Relaxed structures from a DFT study of interstitial F at the coincidence interface of tetragonal WSi2(110) with Si-terminated 3C-SiC(111)

They can include metastable forms and reference structures, such as a clean host or a free molecule. Learned potentials proposed many of the starting structures, and made any amorphous part.

A slab (C36FSi84W24, net moment 7.7 μB), relaxed in r2SCAN with the first 30 atoms held:
145
Lattice="9.0288 0 0 4.4595 7.8506 0 0 0 34.72" pbc="T T F"
Si 7.448 2.585 14.011
Si 13.433 7.814 14.011
Si 4.469 2.589 14.061
Si 10.497 2.604 14.068
Si 5.922 5.197 14.061
Si 11.966 5.221 14.061
Si 8.931 5.202 14.188
Si 7.412 7.81 14.188
Si 10.431 7.822 14.177
C 8.975 1.719 14.557
C 4.418 4.321 14.622
C 2.96 1.752 14.811
C 5.986 1.759 14.758
C 7.391 4.272 14.752
C 10.493 4.323 14.811
C 5.844 6.931 14.752
C 8.92 6.942 14.765
C 11.994 6.95 14.758
Si 8.912 1.682 16.43
Si 4.374 4.296 16.503
Si 4.36 1.635 16.777
W 6.633 2.964 16.818
Si 11.082 5.598 16.777
W 4.332 6.918 16.818
Si 2.108 0.339 16.876
Si 6.671 0.378 16.922
W 2.113 2.98 16.853
Si 8.843 4.28 16.876
Si 6.616 5.601 16.881
W 8.863 6.908 16.993
F 10.486 2.599 4.919
Si 4.463 2.591 6.504
Si 7.467 2.597 6.521
Si 10.481 2.595 6.521
Si 5.954 5.215 6.503
Si 8.955 5.215 6.515
Si 11.964 5.215 6.505
Si 7.436 7.825 6.514
Si 10.44 7.826 6.506
Si 13.454 7.824 6.521
C 2.951 1.725 7.13
C 5.965 1.717 7.136
C 8.988 1.726 7.131
C 4.446 4.337 7.112
C 7.455 4.34 7.143
C 10.465 4.328 7.13
C 5.935 6.952 7.143
C 8.942 6.954 7.147
C 11.947 6.953 7.136
Si 2.961 1.717 9.032
Si 5.96 1.715 9.033
Si 8.976 1.719 9.033
Si 4.443 4.336 9.011
Si 7.454 4.34 9.041
Si 10.463 4.34 9.032
Si 11.943 6.949 9.033
Si 5.934 6.952 9.041
Si 8.938 6.952 9.043
C 5.944 3.463 9.649
C 4.426 6.072 9.649
C 1.459 0.846 9.666
C 4.461 0.839 9.682
C 7.469 0.842 9.652
C 2.947 3.465 9.653
C 8.964 3.465 9.666
C 7.442 6.081 9.69
C 10.44 6.079 9.682
Si 7.464 0.839 11.542
Si 2.946 3.465 11.542
Si 5.946 3.46 11.535
Si 4.424 6.075 11.535
Si 1.458 0.847 11.559
Si 4.458 0.829 11.588
Si 8.964 3.464 11.559
Si 7.442 6.081 11.594
Si 10.431 6.081 11.588
C 7.451 2.586 12.139
C 13.436 7.815 12.139
C 4.447 2.577 12.178
C 10.484 2.597 12.177
C 5.932 5.203 12.176
C 11.944 5.208 12.178
C 10.436 7.824 12.24
C 8.94 5.187 12.251
C 7.405 7.826 12.251
Si 10.027 2.333 19.028
Si 3.221 3.627 19.024
W 3.253 1.016 19.135
W 7.768 1.019 19.143
Si 5.502 2.345 19.058
Si 7.74 3.607 19.08
W 5.477 4.941 19.119
W 9.995 4.945 19.135
Si 7.726 6.249 19.144
Si 12.261 6.244 19.059
Si 5.435 7.566 19.079
Si 9.983 7.563 19.142
Si 2.132 0.371 21.36
Si 6.657 0.375 21.36
Si 4.368 1.672 21.363
Si 8.888 1.673 21.369
W 2.109 2.983 21.376
W 6.621 2.983 21.381
Si 4.36 4.293 21.356
Si 8.879 4.293 21.36
Si 6.588 5.59 21.361
Si 11.114 5.594 21.363
W 4.338 6.906 21.381
W 8.852 6.908 21.4
W 3.25 1.023 23.637
W 7.767 1.023 23.639
Si 5.502 2.332 23.64
Si 10.019 2.333 23.639
Si 3.228 3.636 23.637
Si 7.743 3.637 23.639
W 5.478 4.946 23.638
W 9.995 4.946 23.637
Si 7.728 6.256 23.646
Si 12.246 6.257 23.64
Si 5.459 7.562 23.639
Si 9.976 7.564 23.646
Si 2.134 0.373 25.931
Si 6.649 0.374 25.933
Si 4.367 1.673 25.93
Si 8.882 1.673 25.931
W 2.108 2.986 25.887
W 6.622 2.985 25.886
Si 4.363 4.298 25.931
Si 8.878 4.298 25.931
Si 6.595 5.597 25.932
Si 11.111 5.598 25.93
W 4.338 6.911 25.886
W 8.852 6.911 25.886
W 3.25 1.024 28.064
W 7.765 1.024 28.065
W 5.479 4.948 28.064
W 9.994 4.949 28.064
Si 5.535 2.354 28.221
Si 10.049 2.353 28.22
Si 3.195 3.619 28.221
Si 7.709 3.619 28.221
Si 7.764 6.279 28.22
Si 12.279 6.279 28.221
Si 5.424 7.544 28.221
Si 9.938 7.544 28.221

A slab (C36FSi84W24, net moment 3.7 μB), relaxed in r2SCAN with the first 30 atoms held:
145
Lattice="9.0288 0 0 4.4595 7.8506 0 0 0 34.72" pbc="T T F"
Si 7.448 2.585 14.011
Si 13.433 7.814 14.011
Si 4.469 2.589 14.061
Si 10.497 2.604 14.068
Si 5.922 5.197 14.061
Si 11.966 5.221 14.061
Si 8.931 5.202 14.188
Si 7.412 7.81 14.188
Si 10.431 7.822 14.177
C 8.975 1.719 14.557
C 4.418 4.321 14.622
C 2.96 1.752 14.811
C 5.986 1.759 14.758
C 7.391 4.272 14.752
C 10.493 4.323 14.811
C 5.844 6.931 14.752
C 8.92 6.942 14.765
C 11.994 6.95 14.758
Si 8.912 1.682 16.43
Si 4.374 4.296 16.503
Si 4.36 1.635 16.777
W 6.633 2.964 16.818
Si 11.082 5.598 16.777
W 4.332 6.918 16.818
Si 2.108 0.339 16.876
Si 6.671 0.378 16.922
W 2.113 2.98 16.853
Si 8.843 4.28 16.876
Si 6.616 5.601 16.881
W 8.863 6.908 16.993
F 2.263 0.306 4.723
C 8.797 6.835 6.038
Si 7.245 7.798 6.202
Si 5.849 5.161 6.449
Si 4.385 2.535 6.482
Si 7.37 2.483 6.48
Si 10.403 2.55 6.507
Si 8.844 5.158 6.506
Si 11.884 5.175 6.486
Si 13.31 7.768 6.52
Si 10.121 7.642 7.014
C 2.899 1.613 7.087
C 5.857 1.633 7.136
C 8.902 1.665 7.122
C 4.362 4.285 7.101
C 7.369 4.269 7.062
C 10.361 4.326 7.12
C 5.859 6.913 7.063
C 11.811 6.889 7.161
Si 2.935 1.685 9.008
Si 5.928 1.724 9.049
Si 8.943 1.692 9.024
Si 4.42 4.323 8.994
Si 7.451 4.341 8.999
Si 10.43 4.329 9.045
Si 5.941 6.945 8.971
Si 11.937 6.913 9.061
Si 9.072 7.044 9.115
C 1.435 0.826 9.643
C 2.923 3.445 9.621
C 8.936 3.445 9.649
C 5.942 3.481 9.63
C 4.446 6.061 9.631
C 7.495 6.11 9.59
C 7.436 0.823 9.655
C 4.436 0.899 9.766
C 10.47 6.035 9.766
Si 1.449 0.838 11.544
Si 7.451 0.831 11.546
Si 2.939 3.458 11.531
Si 5.946 3.467 11.527
Si 4.432 6.071 11.524
Si 4.447 0.849 11.627
Si 8.952 3.456 11.552
Si 7.459 6.091 11.56
Si 10.438 6.065 11.629
C 7.442 2.581 12.135
C 13.429 7.81 12.133
C 4.447 2.595 12.188
C 10.477 2.59 12.165
C 5.947 5.211 12.157
C 8.935 5.179 12.249
C 11.959 5.199 12.185
C 7.397 7.824 12.247
C 10.428 7.821 12.254
Si 10.027 2.33 19.028
Si 3.221 3.624 19.024
W 3.253 1.013 19.135
W 7.768 1.016 19.143
Si 5.502 2.342 19.058
Si 7.74 3.604 19.08
W 5.477 4.938 19.119
W 9.995 4.942 19.135
Si 7.726 6.246 19.143
Si 12.261 6.241 19.058
Si 5.435 7.563 19.08
Si 9.983 7.56 19.142
Si 2.133 0.366 21.36
Si 6.657 0.369 21.359
Si 4.369 1.667 21.362
Si 8.888 1.668 21.369
W 2.11 2.977 21.376
W 6.621 2.978 21.38
Si 4.36 4.287 21.355
Si 8.879 4.287 21.36
Si 6.588 5.584 21.361
Si 11.115 5.589 21.362
W 4.338 6.9 21.38
W 8.852 6.902 21.399
W 3.251 1.015 23.637
W 7.768 1.015 23.638
Si 5.503 2.325 23.639
Si 10.019 2.326 23.639
Si 3.229 3.628 23.636
Si 7.744 3.629 23.638
W 5.479 4.938 23.638
W 9.996 4.939 23.637
Si 7.729 6.248 23.646
Si 12.247 6.25 23.639
Si 5.459 7.554 23.638
Si 9.977 7.556 23.646
Si 2.135 0.364 25.93
Si 6.65 0.365 25.933
Si 4.368 1.664 25.93
Si 8.883 1.664 25.93
W 2.109 2.977 25.886
W 6.623 2.976 25.886
Si 4.364 4.289 25.93
Si 8.879 4.289 25.93
Si 6.596 5.588 25.931
Si 11.112 5.589 25.93
W 4.339 6.902 25.886
W 8.853 6.902 25.886
W 3.251 1.014 28.064
W 7.766 1.014 28.064
W 5.481 4.939 28.064
W 9.995 4.939 28.064
Si 5.536 2.344 28.22
Si 10.051 2.344 28.22
Si 3.196 3.609 28.221
Si 7.71 3.609 28.221
Si 7.766 6.269 28.22
Si 12.281 6.269 28.22
Si 5.426 7.534 28.221
Si 9.94 7.534 28.221

A slab (C36Si84W24, net moment 6.4 μB), relaxed in r2SCAN with the first 30 atoms held:
144
Lattice="9.0288 0 0 4.4595 7.8506 0 0 0 34.72" pbc="T T F"
Si 7.448 2.585 14.011
Si 13.433 7.814 14.011
Si 4.469 2.589 14.061
Si 10.497 2.604 14.068
Si 5.922 5.197 14.061
Si 11.966 5.221 14.061
Si 8.931 5.202 14.188
Si 7.412 7.81 14.188
Si 10.431 7.822 14.177
C 8.975 1.719 14.557
C 4.418 4.321 14.622
C 2.96 1.752 14.811
C 5.986 1.759 14.758
C 7.391 4.272 14.752
C 10.493 4.323 14.811
C 5.844 6.931 14.752
C 8.92 6.942 14.765
C 11.994 6.95 14.758
Si 8.912 1.682 16.43
Si 4.374 4.296 16.503
Si 4.36 1.635 16.777
W 6.633 2.964 16.818
Si 11.082 5.598 16.777
W 4.332 6.918 16.818
Si 2.108 0.339 16.876
Si 6.671 0.378 16.922
W 2.113 2.98 16.853
Si 8.843 4.28 16.876
Si 6.616 5.601 16.881
W 8.863 6.908 16.993
C 8.764 6.86 5.98
Si 5.836 5.153 6.443
Si 7.284 7.773 6.377
Si 4.387 2.542 6.471
Si 7.362 2.485 6.478
Si 10.387 2.539 6.482
Si 8.827 5.165 6.484
Si 11.884 5.181 6.467
Si 13.306 7.786 6.48
Si 10.101 7.633 7.014
C 2.894 1.634 7.085
C 5.849 1.634 7.139
C 8.893 1.671 7.126
C 4.352 4.286 7.1
C 7.358 4.277 7.059
C 10.352 4.329 7.079
C 5.831 6.904 7.063
C 11.813 6.899 7.137
Si 2.936 1.689 9.027
Si 5.926 1.727 9.05
Si 8.938 1.696 9.026
Si 4.417 4.323 8.993
Si 7.446 4.343 8.997
Si 10.428 4.332 9.033
Si 5.936 6.944 8.989
Si 11.937 6.915 9.049
Si 9.08 7.032 9.098
C 1.432 0.828 9.639
C 7.434 0.822 9.649
C 2.919 3.448 9.616
C 8.935 3.449 9.639
C 5.939 3.482 9.628
C 4.441 6.06 9.627
C 7.492 6.11 9.584
C 4.438 0.89 9.758
C 10.476 6.033 9.759
Si 1.448 0.838 11.548
Si 7.45 0.831 11.545
Si 2.937 3.459 11.534
Si 5.944 3.467 11.528
Si 8.952 3.458 11.549
Si 4.429 6.071 11.527
Si 4.448 0.847 11.624
Si 7.459 6.091 11.56
Si 10.441 6.063 11.624
C 7.442 2.582 12.129
C 13.428 7.811 12.129
C 4.445 2.594 12.182
C 10.475 2.591 12.159
C 5.947 5.211 12.152
C 8.936 5.181 12.242
C 11.959 5.198 12.183
C 7.397 7.825 12.242
C 10.428 7.819 12.247
Si 10.026 2.33 19.028
Si 3.22 3.624 19.025
W 3.253 1.013 19.134
W 7.768 1.016 19.143
Si 5.501 2.342 19.059
Si 7.74 3.604 19.08
W 5.477 4.938 19.118
W 9.995 4.942 19.134
Si 7.726 6.246 19.143
Si 12.261 6.24 19.058
Si 5.435 7.564 19.08
Si 9.983 7.56 19.142
Si 2.133 0.366 21.36
Si 6.657 0.369 21.359
Si 4.368 1.667 21.362
Si 8.888 1.668 21.369
W 2.11 2.977 21.376
W 6.621 2.978 21.38
Si 4.36 4.287 21.355
Si 8.879 4.287 21.36
Si 6.588 5.584 21.36
Si 11.114 5.589 21.362
W 4.338 6.9 21.38
W 8.852 6.902 21.399
W 3.251 1.015 23.637
W 7.768 1.015 23.638
Si 5.502 2.325 23.639
Si 10.019 2.326 23.639
Si 3.229 3.628 23.636
Si 7.744 3.629 23.638
W 5.479 4.938 23.637
W 9.996 4.939 23.637
Si 7.729 6.248 23.645
Si 12.247 6.25 23.639
Si 5.459 7.554 23.638
Si 9.976 7.556 23.645
Si 2.135 0.364 25.93
Si 6.65 0.365 25.932
Si 4.368 1.664 25.93
Si 8.883 1.664 25.93
W 2.109 2.977 25.886
W 6.623 2.977 25.885
Si 4.364 4.289 25.93
Si 8.879 4.289 25.93
Si 6.596 5.588 25.931
Si 11.112 5.589 25.93
W 4.338 6.902 25.885
W 8.853 6.902 25.886
W 3.251 1.014 28.063
W 7.766 1.014 28.064
W 5.481 4.939 28.063
W 9.995 4.939 28.063
Si 5.536 2.344 28.22
Si 10.051 2.344 28.22
Si 3.196 3.609 28.22
Si 7.71 3.609 28.22
Si 7.766 6.269 28.22
Si 12.28 6.269 28.22
Si 5.425 7.535 28.22
Si 9.94 7.534 28.22

A slab (C36FSi84W24, net moment 8.7 μB), relaxed in r2SCAN with the first 30 atoms held:
145
Lattice="9.0288 0 0 4.4595 7.8506 0 0 0 34.72" pbc="T T F"
Si 7.448 2.585 14.011
Si 13.433 7.814 14.011
Si 4.469 2.589 14.061
Si 10.497 2.604 14.068
Si 5.922 5.197 14.061
Si 11.966 5.221 14.061
Si 8.931 5.202 14.188
Si 7.412 7.81 14.188
Si 10.431 7.822 14.177
C 8.975 1.719 14.557
C 4.418 4.321 14.622
C 2.96 1.752 14.811
C 5.986 1.759 14.758
C 7.391 4.272 14.752
C 10.493 4.323 14.811
C 5.844 6.931 14.752
C 8.92 6.942 14.765
C 11.994 6.95 14.758
Si 8.912 1.682 16.43
Si 4.374 4.296 16.503
Si 4.36 1.635 16.777
W 6.633 2.964 16.818
Si 11.082 5.598 16.777
W 4.332 6.918 16.818
Si 2.108 0.339 16.876
Si 6.671 0.378 16.922
W 2.113 2.98 16.853
Si 8.843 4.28 16.876
Si 6.616 5.601 16.881
W 8.863 6.908 16.993
Si 4.46 2.591 6.5
Si 7.47 2.596 6.519
Si 10.482 2.596 6.517
Si 5.953 5.215 6.506
Si 8.958 5.214 6.513
Si 11.963 5.213 6.5
Si 7.436 7.828 6.513
Si 10.44 7.827 6.509
Si 13.454 7.827 6.519
C 2.962 1.72 7.138
C 5.965 1.719 7.133
C 8.979 1.721 7.138
C 4.445 4.337 7.112
C 7.456 4.34 7.141
C 10.465 4.34 7.138
C 5.935 6.954 7.141
C 8.941 6.954 7.144
C 11.948 6.952 7.133
Si 2.961 1.717 9.036
Si 5.96 1.715 9.031
Si 8.976 1.719 9.037
Si 4.443 4.336 9.01
Si 7.455 4.34 9.039
Si 10.463 4.341 9.036
Si 11.943 6.949 9.031
Si 5.934 6.952 9.039
Si 8.938 6.952 9.043
C 5.944 3.463 9.648
C 4.426 6.072 9.648
C 1.459 0.846 9.667
C 4.463 0.838 9.685
C 7.467 0.841 9.654
C 2.947 3.465 9.653
C 8.964 3.465 9.667
C 7.441 6.081 9.689
C 10.44 6.081 9.685
Si 7.463 0.839 11.543
Si 2.946 3.465 11.542
Si 5.946 3.46 11.534
Si 4.424 6.075 11.534
Si 1.458 0.847 11.559
Si 4.459 0.829 11.589
Si 8.964 3.464 11.559
Si 7.442 6.081 11.593
Si 10.431 6.082 11.589
C 7.451 2.586 12.139
C 13.436 7.815 12.139
C 4.448 2.577 12.179
C 10.484 2.597 12.177
C 5.932 5.203 12.176
C 11.945 5.209 12.178
C 10.436 7.824 12.243
C 8.94 5.188 12.251
C 7.405 7.826 12.251
Si 10.026 2.331 19.026
Si 3.22 3.625 19.023
W 3.253 1.013 19.135
W 7.768 1.016 19.144
Si 5.502 2.343 19.058
Si 7.739 3.604 19.08
W 5.477 4.938 19.117
W 9.994 4.942 19.136
Si 7.726 6.247 19.143
Si 12.261 6.242 19.058
Si 5.434 7.564 19.079
Si 9.983 7.561 19.141
Si 2.132 0.366 21.357
Si 6.658 0.371 21.36
Si 4.368 1.668 21.36
Si 8.886 1.667 21.369
W 2.108 2.978 21.378
W 6.619 2.981 21.38
Si 4.36 4.289 21.351
Si 8.878 4.288 21.357
Si 6.586 5.584 21.357
Si 11.114 5.59 21.36
W 4.339 6.898 21.38
W 8.853 6.903 21.4
W 3.25 1.016 23.641
W 7.767 1.016 23.638
Si 5.505 2.325 23.635
Si 10.016 2.326 23.638
Si 3.226 3.629 23.626
Si 7.741 3.627 23.634
W 5.478 4.939 23.646
W 9.995 4.94 23.641
Si 7.729 6.25 23.635
Si 12.247 6.255 23.635
Si 5.454 7.556 23.634
Si 9.978 7.559 23.645
Si 2.136 0.365 25.918
Si 6.658 0.371 25.949
Si 4.363 1.666 25.918
Si 8.872 1.66 25.947
W 2.106 2.977 25.889
W 6.636 2.953 25.902
Si 4.364 4.292 25.914
Si 8.878 4.293 25.918
Si 6.593 5.589 25.915
Si 11.11 5.588 25.918
W 4.323 6.928 25.902
W 8.853 6.904 25.889
W 5.479 4.941 28.045
W 3.249 1.015 28.057
W 9.994 4.941 28.057
Si 5.492 2.39 28.192
Si 10.076 2.361 28.171
Si 3.203 3.616 28.233
Si 7.691 3.67 28.191
Si 12.296 6.212 28.191
Si 7.756 6.266 28.232
Si 5.467 7.492 28.191
Si 9.911 7.52 28.172
W 7.764 1.016 28.317
F 7.762 1.017 30.214
